Relaxed point defects in Pt5Cu3 (R-3m)

Each is one defect in a periodic cell, named by the atoms that it adds and removes. Nearby atoms may have rearranged, and its site needn't be the most stable one. Unless it was free, the lattice is the bulk crystal's, which may come from another functional.

One interstitial Cl atom (ClCu24Pt40), relaxed in r2SCAN with the lattice free:
65
Lattice="-5.4571 3.1506 8.8944 -5.457 -3.1506 -8.8945 0 -6.3013 8.8944" pbc="T T T"
Cu -6.289 -3.657 -4.493
Pt -5.431 -3.162 -2.17
Pt -9.525 -0.793 -2.222
Pt -6.8 -0.793 -2.222
Pt -4.07 -0.8 -2.234
Pt -6.768 -5.544 -2.107
Pt -8.163 -3.128 -2.107
Cu -4.089 -2.387 -0.071
Cu -6.79 -7.108 0.013
Cu -5.425 -4.742 0.013
Cu -9.529 -2.366 0.013
Cu -6.797 -2.366 0.013
Pt -10.879 -0.006 -0.016
Cu -8.163 -0.003 0.008
Pt -5.446 -0.006 -0.016
Pt -8.163 -4.739 0.056
Pt -2.706 -1.588 1.912
Pt -6.801 -8.657 2.171
Pt -8.163 -6.311 2.232
Pt -5.436 -6.313 2.212
Pt -9.524 -3.953 2.232
Pt -6.801 -3.953 2.232
Pt -4.088 -3.959 2.171
Pt -10.875 -1.6 2.171
Pt -8.163 -1.59 2.212
Pt -5.45 -1.6 2.171
Pt -9.529 0.774 2.23
Pt -6.796 0.774 2.23
Cl -2.706 -1.588 4.306
Pt -8.163 -7.859 4.45
Cu -5.409 -7.762 4.449
Cu -4.168 -5.612 4.449
Cu -2.706 -3.752 4.401
Pt -10.865 -3.179 4.45
Pt -5.46 -3.179 4.45
Cu -9.404 -0.843 4.449
Cu -6.921 -0.843 4.449
Cu -4.579 -0.506 4.401
Pt -8.163 1.563 4.442
Cu -9.509 -5.516 4.451
Cu -6.816 -5.516 4.451
Cu -8.163 -3.184 4.451
Pt -10.884 -4.741 6.672
Pt -8.163 -4.739 6.681
Pt -5.442 -4.741 6.672
Pt -2.706 -4.742 6.724
Pt -9.521 -2.381 6.672
Pt -6.804 -2.381 6.672
Pt -8.163 -0.013 6.66
Pt -5.437 -0.011 6.724
Pt -6.798 2.35 6.66
Pt -4.1 -2.393 6.788
Cu -2.706 -6.292 8.824
Cu -6.78 0.764 8.824
Cu -9.518 -3.956 8.902
Cu -6.807 -3.956 8.902
Cu -4.078 -3.957 8.907
Pt -8.163 -1.602 8.878
Cu -5.444 -1.592 8.907
Pt -4.067 -5.507 11.065
Pt -8.163 -3.161 11.124
Pt -5.432 -3.162 11.107
Pt -6.78 -0.808 11.065
Cu -5.459 -4.611 13.343
Cu -6.7 -2.461 13.343
